Relaxed structures from a DFT study of a Si dangling bond (backed by three Si) near the interface of HfO2 on Si(001)

They can include metastable forms and reference structures, such as a clean host or a free molecule. Learned potentials proposed many of the starting structures, and made any amorphous part.

A reaction's end (FH4Hf39O90Si104, net moment 1 μB), relaxed in r2SCAN:
238
Lattice="10.8885 0 0 0 10.8885 0 -0.3885 -0.5417 31.6355" pbc="T T T"
O 1.355 9.341 0.159
O 1.213 4.138 0.275
Si 7.661 8.372 0.384
Si 0.181 10.466 0.397
Si 5.386 10.703 0.429
Si 2.424 3.06 0.541
Si -0.002 5.177 0.647
Si 7.469 3.167 0.735
Si 5.85 4.96 0.721
Si 2.416 8.208 0.685
Si 1.254 1.302 1.675
Si 9.348 9.466 1.694
Si 6.559 1.327 1.845
Si 9.324 4.015 1.925
Si 3.995 4.094 1.925
Si 6.715 6.783 1.893
Si 3.951 9.491 1.876
Si 1.159 6.737 1.964
Si 8.037 -0.029 3.111
Si 10.747 2.592 3.144
Si 2.572 0.005 3.172
Si 5.303 8.114 3.226
Si 10.65 8.141 3.2
Si 5.239 2.649 3.283
Si 2.607 5.433 3.269
Si 8.071 5.462 3.293
Si 9.376 1.294 4.542
Si 1.212 4.005 4.528
Si 1.178 9.514 4.517
Si 6.687 9.506 4.526
Si 3.894 1.306 4.625
Si 6.649 4.055 4.573
Si 3.931 6.797 4.622
Si 9.402 6.794 4.653
Si 5.312 -0.05 5.917
Si 10.721 -0.046 5.923
Si 8.026 2.681 5.905
Si 10.777 5.389 5.926
Si 2.539 8.163 5.919
Si 8.008 8.159 5.944
Si 2.546 2.686 5.952
Si 5.289 5.408 5.951
Si 1.183 1.322 7.289
Si 6.661 1.325 7.286
Si 3.922 4.047 7.312
Si 9.387 4.044 7.269
Si 1.222 6.765 7.301
Si 6.652 6.788 7.29
Si 3.929 9.497 7.275
Si 9.372 9.496 7.314
Si 2.574 -0.024 8.624
Si 10.731 2.692 8.647
Si 8.031 5.422 8.616
Si 5.271 8.128 8.643
Si 8.009 -0.031 8.672
Si 5.298 2.681 8.657
Si 2.575 5.415 8.682
Si 10.732 8.12 8.658
Si 3.909 1.327 10.016
Si 9.383 1.343 10.015
Si 1.199 4.039 10.03
Si 6.675 4.078 9.98
Si 3.951 6.768 10.039
Si 9.37 6.754 10.022
Si 1.237 9.489 9.982
Si 6.613 9.492 10.015
Si -0.103 -0.021 11.329
Si 8.034 2.742 11.346
Si 5.242 -0.039 11.385
Si 2.571 2.694 11.402
Si 5.316 5.391 11.385
Si 10.739 5.402 11.397
Si 2.585 8.145 11.37
Si 7.956 8.093 11.352
Si 6.594 1.427 12.632
Si 9.368 9.495 12.577
Si 1.26 6.757 12.719
Si 1.231 1.313 12.772
Si 3.95 4.05 12.766
Si 9.383 4.056 12.788
Si 6.631 6.738 12.799
Si 3.898 9.482 12.8
Si 8.013 0.049 13.808
Si 10.685 8.112 13.929
Si -0.095 2.705 14.134
Si 2.65 5.448 14.145
Si 2.562 -0.03 14.202
Si 5.283 2.682 14.154
Si 7.995 5.369 14.182
Si 5.238 8.088 14.161
Si 6.723 9.591 15.155
Si 9.266 1.342 15.288
Si 9.463 6.758 15.395
Si 1.061 9.425 15.368
Si 1.355 4.025 15.503
Si 4.013 1.261 15.609
Si 6.602 4.048 15.597
Si 3.933 6.762 15.704
Si 8.135 8.334 16.446
Si 10.32 -0.271 16.553
Si 0.23 5.689 16.656
Si 5.68 -0.004 16.797
Si 7.751 2.365 16.764
Si 2.267 8.055 16.809
Si 2.953 2.926 16.911
Si 5.161 5.204 17.126
O 9.191 9.487 17.201
O 6.727 1.175 17.3
O 7.017 7.624 17.342
F 2.979 9.426 17.52
O 4.051 4.009 17.572
H 8.466 2.915 17.944
O 10.616 0.418 18.016
H 1.644 7.491 18.032
O 5.319 9.94 18.089
O -0.034 5.358 18.2
O 2.373 2.303 18.303
O 5.766 5.737 18.548
Hf 6.02 8.001 19.054
Hf 9.265 10.215 19.318
O 7.771 8.951 19.435
Hf 1.008 1.383 19.48
O 3.925 7.855 19.541
Hf 3.684 9.971 19.646
O 1.653 10.293 19.604
O 10.58 2.82 19.792
O 8.597 6.133 19.848
O 8.099 0.873 19.876
O 4.343 1.031 19.928
O 5.99 2.997 20.023
Hf 10.118 4.833 19.986
Hf 3.966 3.141 20.215
O 10.15 8.722 20.308
Hf 6.841 4.939 20.449
O 2.499 4.534 20.482
O 5.478 9.679 20.638
O 8.517 3.761 20.674
O 10.486 0.365 20.796
Hf 6.26 0.833 20.767
O 6.545 7.114 20.769
O 2.103 1.953 21.079
O 4.83 5.039 21.056
Hf 3.349 6.591 21.123
Hf 8.415 7.834 21.185
Hf 9.213 1.985 21.392
O 0.366 5.26 21.543
Hf 0.888 9.558 21.48
O 1.539 7.62 21.583
O 2.984 10.04 21.613
O 7.619 9.893 21.892
O 7.309 1.909 22.174
O 4.072 2.854 22.245
Hf 1.68 3.788 22.287
O 4.428 7.631 22.325
O 9.156 6.318 22.42
O 6.914 4.924 22.5
O 5.257 0.44 22.647
O -0.211 2.808 22.561
Hf 3.216 0.834 22.734
Hf 5.703 9.08 22.748
O 3.049 5.412 22.931
O 10.181 8.713 22.851
Hf 0.176 6.748 23.004
Hf 5.033 4.51 23.225
O 1.095 -0.267 23.262
O 7.436 7.95 23.252
O 9.235 0.757 23.399
O 2.058 2.234 23.68
Hf 8.627 9.743 23.721
Hf 7.85 5.993 24.019
Hf 0.229 1.462 24.088
Hf 6.789 1.471 24.088
O 0.879 5.024 24.061
O 1.652 7.713 24.347
O 6.017 3.237 24.409
O 6.681 10.339 24.448
O 3.32 -0.28 24.488
O 5.741 5.977 24.516
O 9.952 6.64 24.843
O 4.978 8.566 24.754
Hf 2.636 5.975 24.948
O 3.681 4.221 25.091
O 8.564 4.404 25.211
Hf 1.678 9.56 25.268
O 0.268 2.842 25.542
O 5.13 1.325 25.581
O 8.884 9.601 25.707
O 0.744 0.382 25.797
O 8.005 1.496 25.761
Hf 10.533 4.786 25.769
O 7.667 7.025 25.848
Hf 4.81 10.258 25.887
Hf 5.69 7.238 26.102
Hf 4.393 2.976 26.412
O 1.428 5.64 26.546
O 3.676 6.812 26.493
Hf 9.427 7.755 26.573
O 0.369 8.689 26.737
Hf 7.81 3.272 26.838
O 3.078 9.468 26.786
O 5.95 4.173 26.898
O 6.249 9.182 27.051
Hf 8.027 -0.148 27.308
O 2.522 2.679 27.348
Hf 0.495 1.809 27.362
O 9.787 3.362 27.356
O 9.911 5.974 27.512
O 4.515 0.312 27.935
O 9.838 0.478 27.866
O 7.113 1.688 28.015
Hf 2.343 6.649 28.118
O 6.133 6.718 28.118
O 8.915 8.88 28.219
O 1.453 0.204 28.552
O 7.842 4.31 28.74
O 3.688 5.275 28.687
Hf -0.051 9.704 28.691
O 4.748 2.937 28.77
Hf 3.145 9.914 28.8
Hf 5.872 4.873 28.881
Hf 10.098 4.606 29.02
O 1.665 8.446 29.002
O 0.543 2.958 29.095
O 6.959 -0.455 29.189
Hf 2.518 3.606 29.16
O 1.211 5.351 29.184
Hf 6.393 8.467 29.178
Hf 5.653 1.152 29.276
O 4.412 8.444 29.259
O 7.514 7.347 30.495
O 10.227 10.225 30.518
O 4.457 -0.032 30.655
O 2.795 2.414 30.744
O 5.383 4.851 30.801
H 7.292 2.284 30.892
O 9.785 5.103 30.916
H 2.68 6.985 31.168
O 6.116 9.013 31.588

A reaction's end (FH3Hf39O90Si104), relaxed in r2SCAN:
237
Lattice="10.8885 0 0 0 10.8885 0 -0.3885 -0.5417 31.6355" pbc="T T T"
O 1.332 9.346 0.157
O 1.195 4.145 0.272
Si 7.642 8.38 0.381
Si 0.164 10.477 0.397
Si 5.365 10.71 0.424
Si 2.409 3.07 0.537
Si 10.871 5.186 0.647
Si 7.45 3.176 0.73
Si 5.833 4.971 0.718
Si 2.396 8.216 0.682
Si 1.238 1.311 1.672
Si 9.329 9.475 1.69
Si 6.539 1.335 1.838
Si 9.306 4.023 1.921
Si 3.978 4.104 1.922
Si 6.698 6.792 1.891
Si 3.931 9.498 1.873
Si 1.143 6.744 1.963
Si 8.016 -0.022 3.105
Si 10.729 2.599 3.139
Si 2.553 0.013 3.169
Si 5.284 8.121 3.222
Si 10.63 8.149 3.196
Si 5.22 2.656 3.277
Si 2.589 5.44 3.267
Si 8.053 5.468 3.289
Si 9.357 1.3 4.536
Si 1.192 4.013 4.525
Si 1.158 9.521 4.513
Si 6.667 9.513 4.522
Si 3.876 1.313 4.621
Si 6.629 4.061 4.568
Si 3.913 6.803 4.618
Si 9.384 6.802 4.649
Si 5.291 -0.044 5.913
Si 10.7 -0.041 5.918
Si 2.526 2.692 5.947
Si 8.005 2.686 5.9
Si 5.269 5.413 5.947
Si 10.758 5.396 5.922
Si 2.518 8.168 5.915
Si 7.987 8.165 5.939
Si 1.162 1.328 7.283
Si 6.64 1.328 7.282
Si 9.367 4.049 7.262
Si 3.901 4.052 7.307
Si 1.202 6.771 7.299
Si 6.632 6.793 7.284
Si 3.909 9.501 7.269
Si 9.351 9.501 7.309
Si 2.549 -0.022 8.616
Si 10.71 2.698 8.641
Si 8.011 5.425 8.609
Si 5.252 8.134 8.636
Si 7.988 -0.029 8.668
Si 5.274 2.684 8.652
Si 2.555 5.418 8.679
Si 10.709 8.125 8.656
Si 3.884 1.325 10.007
Si 9.359 1.349 10.007
Si 1.176 4.044 10.026
Si 6.655 4.081 9.972
Si 3.931 6.776 10.031
Si 9.35 6.754 10.018
Si 1.211 9.498 9.981
Si 6.597 9.49 10.012
Si -0.134 -0.012 11.328
Si 8.013 2.747 11.34
Si 5.225 -0.037 11.375
Si 2.54 2.684 11.392
Si 5.298 5.397 11.372
Si 10.716 5.405 11.398
Si 2.56 8.15 11.361
Si 7.936 8.087 11.352
Si 6.576 1.428 12.625
Si 9.342 9.496 12.576
Si 3.93 4.043 12.731
Si 1.234 6.768 12.717
Si 1.19 1.322 12.779
Si 9.359 4.055 12.788
Si 6.613 6.728 12.801
Si 3.882 9.483 12.783
Si 7.982 0.045 13.809
Si 10.671 8.138 13.94
Si 5.264 2.696 14.133
Si 2.635 5.425 14.108
Si 5.215 8.085 14.145
Si 2.544 -0.025 14.176
Si -0.134 2.713 14.158
Si 7.981 5.364 14.194
Si 6.683 9.591 15.154
Si 9.238 1.314 15.306
Si 9.451 6.756 15.397
Si 1.109 9.425 15.388
Si 1.307 4.066 15.504
Si 3.96 1.298 15.564
Si 6.593 4.018 15.606
Si 3.928 6.734 15.664
Si 8.114 8.339 16.435
Si 1.922 7.592 16.604
Si 10.329 10.594 16.558
Si 0.304 5.819 16.688
Si 5.549 -0.021 16.751
Si 7.679 2.288 16.791
Si 2.914 2.958 16.892
Si 5.152 5.198 17.113
O 9.186 9.477 17.198
O 6.63 1.105 17.328
O 6.981 7.644 17.328
O 4.031 4.018 17.564
O 10.605 0.416 18.018
H 8.375 2.836 17.982
O 4.995 9.884 17.959
F 1.93 8.103 18.14
O -0.019 5.41 18.216
O 2.351 2.324 18.287
O 5.748 5.746 18.538
Hf 5.994 7.997 19.048
Hf 9.239 10.236 19.313
O 7.732 8.983 19.407
Hf 0.999 1.409 19.47
O 3.961 7.874 19.604
O 1.68 10.338 19.585
Hf 3.676 9.979 19.706
O 10.572 2.847 19.787
O 8.584 6.156 19.843
O 8.085 0.9 19.878
O 4.328 1.052 19.933
O 5.978 3.011 20.026
Hf 10.118 4.867 19.971
Hf 3.948 3.164 20.214
O 10.126 8.75 20.31
Hf 6.836 4.958 20.448
O 2.49 4.559 20.486
O 5.5 9.729 20.617
O 8.509 3.784 20.659
O 10.481 0.387 20.788
Hf 6.248 0.894 20.77
O 6.534 7.128 20.759
O 2.092 1.98 21.075
O 4.824 5.057 21.058
Hf 3.345 6.616 21.14
Hf 8.398 7.857 21.18
Hf 9.21 2.014 21.384
O 0.356 5.287 21.544
Hf 0.87 9.586 21.482
O 1.532 7.652 21.587
O 2.973 10.057 21.647
O 7.636 9.898 21.887
O 7.311 1.944 22.181
O 4.064 2.876 22.245
Hf 1.667 3.816 22.287
O 4.432 7.659 22.341
O 9.149 6.354 22.417
O 6.911 4.946 22.498
O 5.253 0.467 22.647
O -0.221 2.833 22.562
Hf 3.208 0.867 22.746
Hf 5.706 9.112 22.752
O 3.044 5.433 22.937
O 10.193 8.743 22.858
Hf 0.172 6.774 23.003
Hf 5.028 4.531 23.227
O 1.085 -0.235 23.26
O 7.427 7.97 23.253
O 9.226 0.78 23.402
O 2.048 2.265 23.683
Hf 8.629 9.764 23.721
Hf 7.846 6.016 24.019
Hf 0.217 1.488 24.09
Hf 6.795 1.493 24.094
O 0.872 5.049 24.063
O 6.006 3.255 24.408
O 1.649 7.737 24.351
O 6.684 10.361 24.437
O 3.309 -0.243 24.499
O 5.737 5.998 24.517
O 9.945 6.665 24.842
O 4.977 8.597 24.756
Hf 2.63 5.997 24.952
O 3.677 4.244 25.096
O 8.558 4.427 25.215
Hf 1.669 9.584 25.272
O 0.263 2.868 25.544
O 5.139 1.343 25.592
O 8.876 9.623 25.71
O 0.733 0.406 25.797
O 8.007 1.519 25.768
Hf 10.527 4.811 25.771
O 7.662 7.048 25.847
Hf 4.797 10.281 25.895
Hf 5.685 7.262 26.099
Hf 4.392 2.997 26.413
O 3.672 6.838 26.493
O 1.423 5.665 26.55
Hf 9.42 7.778 26.575
O 0.361 8.714 26.738
Hf 7.807 3.294 26.845
O 3.067 9.492 26.789
O 5.948 4.193 26.899
O 6.242 9.206 27.053
Hf 8.022 -0.128 27.313
O 2.519 2.699 27.347
Hf 0.49 1.832 27.364
O 9.784 3.387 27.359
O 9.905 5.997 27.514
O 4.506 0.332 27.94
O 9.831 0.502 27.869
O 7.106 1.707 28.019
Hf 2.345 6.675 28.122
O 6.129 6.738 28.114
O 8.908 8.903 28.221
O 1.446 0.226 28.554
O 7.837 4.33 28.743
O 3.686 5.295 28.683
Hf -0.058 9.726 28.693
O 4.743 2.957 28.771
Hf 3.136 9.937 28.809
Hf 5.869 4.895 28.882
Hf 10.099 4.63 29.022
O 1.655 8.469 29.006
O 0.541 2.982 29.095
O 6.948 -0.437 29.195
Hf 2.516 3.627 29.159
O 1.211 5.374 29.186
O 4.394 8.45 29.247
Hf 6.377 8.485 29.178
Hf 5.647 1.172 29.28
O 7.496 7.357 30.491
O 10.214 10.245 30.518
O 4.434 -0.028 30.648
O 2.786 2.43 30.741
O 5.368 4.868 30.799
H 7.275 2.297 30.886
O 9.774 5.121 30.916
H 2.661 6.994 31.164
O 6.095 9.02 31.581

A reaction's end (FH4Hf39O90Si104, net moment 1 μB), relaxed in HSE06:
238
Lattice="10.8885 0 0 0 10.8885 0 -0.3885 -0.5417 31.6355" pbc="T T T"
O 6.569 9.612 0.044
O 1.409 9.382 0.176
O 1.24 4.163 0.31
Si 7.684 8.396 0.417
Si 0.203 10.468 0.418
Si 5.495 10.779 0.545
Si 2.422 3.056 0.588
Si 5.886 4.951 0.749
Si 0.013 5.189 0.672
Si 2.464 8.251 0.716
Si 7.518 3.179 0.804
Si 1.257 1.308 1.716
Si 9.389 9.465 1.731
Si 4.027 4.085 1.945
Si 6.738 6.794 1.91
Si 3.999 9.534 1.908
Si 6.644 1.362 1.969
Si 9.362 4.038 1.982
Si 1.196 6.76 1.969
Si 2.601 0.024 3.203
Si 8.108 -0.025 3.176
Si 10.775 2.606 3.19
Si 5.335 8.132 3.248
Si 10.692 8.148 3.229
Si 5.272 2.673 3.339
Si 2.641 5.445 3.274
Si 8.097 5.487 3.324
Si 1.252 4.024 4.549
Si 1.215 9.526 4.545
Si 9.426 1.306 4.596
Si 6.682 4.082 4.609
Si 3.965 6.808 4.634
Si 6.726 9.513 4.554
Si 3.921 1.322 4.66
Si 9.436 6.811 4.681
Si 5.346 -0.041 5.935
Si 8.056 2.694 5.931
Si 10.813 5.402 5.944
Si 2.576 8.17 5.935
Si 10.769 -0.035 5.96
Si 2.578 2.707 5.979
Si 5.321 5.432 5.975
Si 8.044 8.174 5.972
Si 1.222 1.34 7.315
Si 6.692 1.334 7.304
Si 3.957 4.066 7.33
Si 9.423 4.055 7.284
Si 1.258 6.778 7.318
Si 6.687 6.804 7.311
Si 3.967 9.502 7.287
Si 9.408 9.51 7.337
Si 2.61 -0.018 8.63
Si 8.067 5.431 8.623
Si 8.043 -0.018 8.688
Si 5.328 2.693 8.666
Si 10.762 2.707 8.665
Si 2.611 5.428 8.699
Si 5.31 8.143 8.66
Si 10.768 8.133 8.671
Si 3.94 1.33 10.012
Si 9.411 1.358 10.028
Si 1.234 4.05 10.042
Si 6.71 4.087 9.98
Si 3.988 6.786 10.049
Si 9.411 6.758 10.024
Si 1.267 9.509 9.992
Si 6.656 9.501 10.03
Si -0.074 0 11.34
Si 5.279 -0.021 11.38
Si 2.594 2.679 11.397
Si 8.06 2.756 11.353
Si -0.112 5.416 11.404
Si 5.353 5.397 11.379
Si 8.005 8.093 11.354
Si 2.616 8.165 11.369
Si 6.614 1.445 12.636
Si 9.41 9.5 12.581
Si 3.989 4.029 12.727
Si 1.295 6.779 12.718
Si 1.247 1.328 12.798
Si 9.42 4.062 12.784
Si 6.686 6.729 12.788
Si 3.928 9.514 12.784
Si 8.033 0.051 13.783
Si -0.132 8.159 13.954
Si 2.681 5.414 14.084
Si 5.283 8.105 14.093
Si 2.605 -0.003 14.21
Si -0.081 2.728 14.162
Si 5.293 2.691 14.158
Si 8.054 5.37 14.186
Si 6.73 9.603 15.126
Si 9.283 1.314 15.279
Si 9.521 6.776 15.381
Si 1.188 9.435 15.43
Si 1.349 4.094 15.512
Si 3.978 1.327 15.633
Si 6.661 4.024 15.584
Si 4.011 6.734 15.568
Si 8.167 8.348 16.395
Si 2.034 7.568 16.53
Si 10.363 10.589 16.533
Si 5.586 -0.03 16.73
Si 0.36 5.859 16.699
Si 7.721 2.275 16.763
Si 2.933 3.029 16.951
Si 5.221 5.242 17.045
O 9.23 9.469 17.18
O 6.677 1.093 17.29
O 7.058 7.668 17.322
O 4.09 4.099 17.478
O 5.095 9.839 17.941
F 2.715 0.227 17.96
O 10.603 0.422 17.992
H 8.425 2.805 17.954
O -0.013 5.432 18.206
O 2.37 2.647 18.441
O 5.743 5.816 18.487
H 3.211 7.564 18.605
Hf 6.015 8.053 18.984
Hf 9.28 10.193 19.295
Hf 1.064 1.316 19.372
O 3.708 7.822 19.409
O 7.733 8.97 19.419
Hf 3.561 10.124 19.586
O 1.491 10.122 19.68
O 8.072 0.819 19.846
O 10.611 2.768 19.754
Hf 10.111 4.789 19.92
O 8.583 6.114 19.878
O 4.322 1.061 19.999
O 5.923 3.033 19.983
Hf 3.903 3.162 20.199
O 10.064 8.691 20.341
Hf 6.784 4.93 20.411
O 2.415 4.543 20.537
O 5.374 9.637 20.508
O 8.48 3.725 20.554
O 6.478 7.113 20.686
O 10.457 0.355 20.763
Hf 6.247 0.765 20.769
O 4.759 5.036 21.03
O 2.05 1.902 21.053
Hf 3.207 6.488 21.203
Hf 8.347 7.781 21.159
Hf 9.189 1.972 21.3
Hf 0.807 9.512 21.51
O 0.258 5.209 21.553
O 1.446 7.57 21.619
O 2.924 10.065 21.602
O 7.453 9.914 21.898
O 7.289 1.886 22.12
O 3.978 2.859 22.245
O 4.351 7.629 22.217
Hf 1.579 3.724 22.289
O 6.847 4.933 22.454
O 9.065 6.304 22.45
O 5.213 0.424 22.622
O 10.599 2.752 22.554
Hf 3.17 0.842 22.709
Hf 5.598 9.067 22.719
O 10.07 8.67 22.867
O 2.986 5.385 22.953
Hf 0.078 6.698 23.023
Hf 4.992 4.469 23.216
O 7.328 7.934 23.216
O 0.997 -0.338 23.306
O 9.134 0.706 23.419
O 1.96 2.184 23.665
Hf 8.517 9.693 23.713
Hf 6.776 1.453 24.044
Hf 7.759 5.969 24.02
Hf 0.133 1.405 24.089
O 0.805 4.975 24.063
O 6.048 3.224 24.321
O 1.58 7.651 24.36
O 3.259 -0.294 24.46
O 5.657 5.955 24.504
O 6.578 10.33 24.466
O 4.901 8.533 24.714
O 9.871 6.593 24.856
Hf 2.559 5.905 24.964
O 3.636 4.161 25.101
O 8.48 4.385 25.211
Hf 1.601 9.532 25.222
O 0.164 2.792 25.535
O 5.067 1.35 25.559
O 8.79 9.563 25.692
O 0.691 0.357 25.802
O 7.935 1.472 25.762
Hf 10.438 4.738 25.773
O 7.575 7.006 25.842
Hf 4.776 10.26 25.822
Hf 5.598 7.225 26.101
Hf 4.279 2.923 26.475
O 1.346 5.557 26.545
O 3.588 6.754 26.506
Hf 9.353 7.725 26.564
O 0.28 8.673 26.707
O 3.037 9.412 26.715
Hf 7.716 3.25 26.836
O 5.854 4.129 26.896
O 6.145 9.15 27.03
Hf 7.959 -0.155 27.29
Hf 0.408 1.778 27.361
O 2.411 2.65 27.382
O 9.703 3.34 27.352
O 9.839 5.946 27.515
O 4.429 0.309 27.915
O 9.77 0.435 27.87
O 7.073 1.679 28.024
Hf 2.219 6.557 28.11
O 6.003 6.712 28.14
O 8.846 8.849 28.209
O 1.379 0.154 28.536
O 7.756 4.308 28.724
O 3.582 5.231 28.734
Hf -0.134 9.667 28.692
Hf 3.05 9.852 28.658
O 4.662 2.911 28.766
Hf 5.77 4.846 28.883
O 1.602 8.377 28.938
Hf 9.983 4.569 29.032
O 6.908 -0.472 29.134
O 0.431 2.912 29.109
Hf 2.398 3.559 29.208
O 1.105 5.292 29.196
Hf 6.353 8.463 29.187
Hf 5.586 1.122 29.269
O 4.401 8.591 29.378
O 7.484 7.378 30.518
O 10.218 10.181 30.538
O 4.65 0.158 30.831
O 2.731 2.372 30.766
O 5.395 4.799 30.818
O 9.76 5.059 30.943
H 7.355 2.269 30.978
H 2.719 7.027 31.195

A reaction's end (FH4Hf39O90Si104, net moment 1 μB), relaxed in HSE06:
238
Lattice="10.8885 0 0 0 10.8885 0 -0.3885 -0.5417 31.6355" pbc="T T T"
O 1.362 9.35 0.188
O 1.205 4.132 0.313
Si 7.66 8.388 0.407
Si 0.187 10.473 0.409
Si 5.399 10.72 0.457
Si 2.422 3.065 0.565
Si 5.856 4.963 0.743
Si -0.002 5.18 0.663
Si 2.419 8.22 0.717
Si 7.47 3.175 0.779
Si 1.252 1.307 1.695
Si 9.353 9.476 1.711
Si 6.562 1.335 1.882
Si 3.997 4.099 1.943
Si 6.714 6.793 1.908
Si 3.955 9.507 1.898
Si 9.326 4.028 1.95
Si 1.158 6.741 1.981
Si 8.043 -0.024 3.131
Si 2.571 0.014 3.19
Si 10.748 2.599 3.16
Si 5.303 8.122 3.242
Si 10.648 8.147 3.214
Si 5.236 2.656 3.304
Si 2.607 5.439 3.283
Si 8.068 5.473 3.308
Si 1.213 4.011 4.539
Si 1.177 9.519 4.528
Si 6.689 9.511 4.539
Si 3.891 1.313 4.642
Si 9.378 1.302 4.557
Si 6.647 4.064 4.584
Si 3.931 6.804 4.633
Si 9.4 6.803 4.667
Si 5.311 -0.046 5.925
Si 10.721 -0.042 5.932
Si 8.024 2.687 5.912
Si 10.776 5.393 5.931
Si 2.536 8.168 5.926
Si 2.543 2.693 5.964
Si 5.287 5.414 5.959
Si 8.006 8.165 5.956
Si 1.181 1.326 7.295
Si 6.66 1.329 7.289
Si 9.385 4.048 7.272
Si 3.92 4.053 7.318
Si 1.22 6.769 7.304
Si 6.65 6.793 7.295
Si 3.928 9.5 7.278
Si 9.37 9.502 7.32
Si 2.572 -0.021 8.624
Si 10.727 2.695 8.647
Si 8.028 5.424 8.615
Si 5.268 8.131 8.643
Si 8.005 -0.027 8.673
Si 5.295 2.684 8.657
Si 2.572 5.418 8.682
Si 10.729 8.122 8.657
Si 3.906 1.329 10.012
Si 9.379 1.345 10.013
Si 1.195 4.041 10.024
Si 6.672 4.08 9.976
Si 3.947 6.771 10.036
Si 9.368 6.755 10.018
Si 1.234 9.491 9.978
Si 6.609 9.495 10.011
Si -0.108 -0.02 11.321
Si 8.03 2.744 11.339
Si 7.952 8.094 11.341
Si 5.238 -0.038 11.378
Si 2.566 2.694 11.391
Si 5.311 5.391 11.376
Si 10.734 5.402 11.389
Si 2.58 8.147 11.362
Si 6.591 1.427 12.62
Si 9.363 9.493 12.564
Si 1.255 6.757 12.707
Si 1.226 1.313 12.758
Si 3.944 4.05 12.751
Si 9.379 4.056 12.778
Si 6.627 6.739 12.783
Si 3.893 9.483 12.789
Si 8.007 0.046 13.792
Si 10.679 8.109 13.914
Si -0.1 2.703 14.118
Si 5.276 2.681 14.135
Si 2.642 5.445 14.127
Si 5.235 8.086 14.141
Si 2.556 -0.029 14.186
Si 7.988 5.37 14.165
Si 6.715 9.59 15.14
Si 9.263 1.335 15.268
Si 1.054 9.424 15.348
Si 9.454 6.76 15.377
Si 1.349 4.024 15.482
Si 4.007 1.262 15.587
Si 6.594 4.049 15.572
Si 3.933 6.755 15.674
Si 8.129 8.338 16.43
Si 10.313 -0.277 16.542
Si 0.217 5.685 16.636
Si 7.741 2.362 16.728
Si 5.669 -0.003 16.779
Si 2.274 8.054 16.773
Si 2.945 2.927 16.888
Si 5.155 5.202 17.105
O 9.184 9.486 17.188
O 6.718 1.177 17.265
O 7.013 7.638 17.333
O 4.043 4.012 17.535
F 2.974 9.41 17.503
H 8.453 2.907 17.91
O 10.613 0.405 18.005
H 1.642 7.459 17.976
O 5.308 9.952 18.077
O -0.061 5.347 18.173
O 2.363 2.3 18.274
O 5.758 5.734 18.525
Hf 6.02 8.004 19.046
Hf 9.262 10.214 19.31
O 7.772 8.944 19.435
Hf 1.01 1.383 19.465
O 3.928 7.863 19.54
Hf 3.687 9.975 19.648
O 1.657 10.3 19.599
O 10.579 2.815 19.787
O 8.096 0.863 19.883
O 4.341 1.036 19.941
O 8.6 6.126 19.859
O 5.986 2.993 20.044
Hf 10.117 4.826 19.973
Hf 3.965 3.144 20.231
O 10.144 8.728 20.31
O 2.504 4.543 20.488
Hf 6.842 4.937 20.456
O 5.48 9.685 20.634
O 8.518 3.756 20.664
O 10.489 0.366 20.779
Hf 6.258 0.836 20.776
O 6.546 7.105 20.752
O 2.105 1.965 21.063
O 4.831 5.039 21.06
Hf 3.352 6.595 21.125
Hf 8.41 7.829 21.182
Hf 9.215 1.981 21.384
O 0.359 5.257 21.536
Hf 0.883 9.558 21.473
O 1.535 7.621 21.58
O 2.977 10.044 21.606
O 7.614 9.882 21.898
O 7.319 1.897 22.186
O 4.06 2.862 22.251
Hf 1.676 3.792 22.285
O 4.432 7.635 22.322
O 9.155 6.324 22.427
O 6.912 4.92 22.505
O 5.252 0.443 22.648
O -0.211 2.802 22.556
Hf 3.208 0.833 22.729
O 10.184 8.714 22.85
Hf 5.703 9.081 22.751
O 3.049 5.421 22.93
Hf 0.172 6.748 23.001
Hf 5.028 4.517 23.228
O 7.434 7.946 23.249
O 1.103 -0.265 23.256
O 9.251 0.743 23.396
O 2.053 2.233 23.668
Hf 8.624 9.739 23.719
Hf 7.852 5.991 24.025
Hf 0.229 1.461 24.083
Hf 6.774 1.47 24.096
O 0.881 5.028 24.059
O 1.645 7.713 24.347
O 5.983 3.227 24.415
O 6.68 10.337 24.44
O 3.326 -0.285 24.484
O 5.752 5.972 24.523
O 9.951 6.631 24.845
O 4.988 8.559 24.76
Hf 2.629 5.98 24.945
O 3.68 4.233 25.086
O 8.565 4.4 25.223
Hf 1.68 9.563 25.261
O 0.267 2.838 25.541
O 5.131 1.314 25.596
O 8.877 9.591 25.706
O 0.753 0.385 25.788
O 7.993 1.493 25.764
Hf 10.533 4.782 25.77
O 7.672 7.022 25.851
Hf 4.812 10.248 25.887
Hf 5.697 7.231 26.11
Hf 4.401 2.983 26.396
O 1.43 5.639 26.544
O 3.675 6.807 26.493
Hf 9.435 7.752 26.57
O 0.366 8.699 26.73
O 3.08 9.469 26.779
Hf 7.822 3.265 26.857
O 5.959 4.155 26.912
O 6.246 9.166 27.054
Hf 8.041 -0.154 27.313
O 2.537 2.675 27.347
Hf 0.509 1.805 27.358
O 9.802 3.365 27.359
O 9.921 5.97 27.514
O 4.529 0.29 27.945
O 9.853 0.472 27.862
O 7.139 1.677 28.032
Hf 2.349 6.63 28.116
O 6.13 6.707 28.131
O 8.93 8.881 28.215
O 1.462 0.194 28.549
O 7.849 4.303 28.744
O 3.697 5.259 28.688
Hf -0.044 9.702 28.691
O 4.758 2.921 28.782
Hf 3.147 9.903 28.785
Hf 5.874 4.856 28.895
Hf 10.113 4.602 29.024
O 1.672 8.432 28.985
O 0.556 2.952 29.088
O 6.97 -0.47 29.182
Hf 2.53 3.591 29.166
O 1.226 5.334 29.185
Hf 6.392 8.46 29.183
Hf 5.667 1.136 29.278
O 4.419 8.454 29.279
O 7.506 7.365 30.52
O 10.249 10.22 30.526
O 4.494 -0.01 30.683
O 2.784 2.424 30.767
O 5.398 4.83 30.817
H 7.299 2.288 30.939
O 9.803 5.092 30.921
H 2.683 6.999 31.201
O 6.124 9.029 31.627
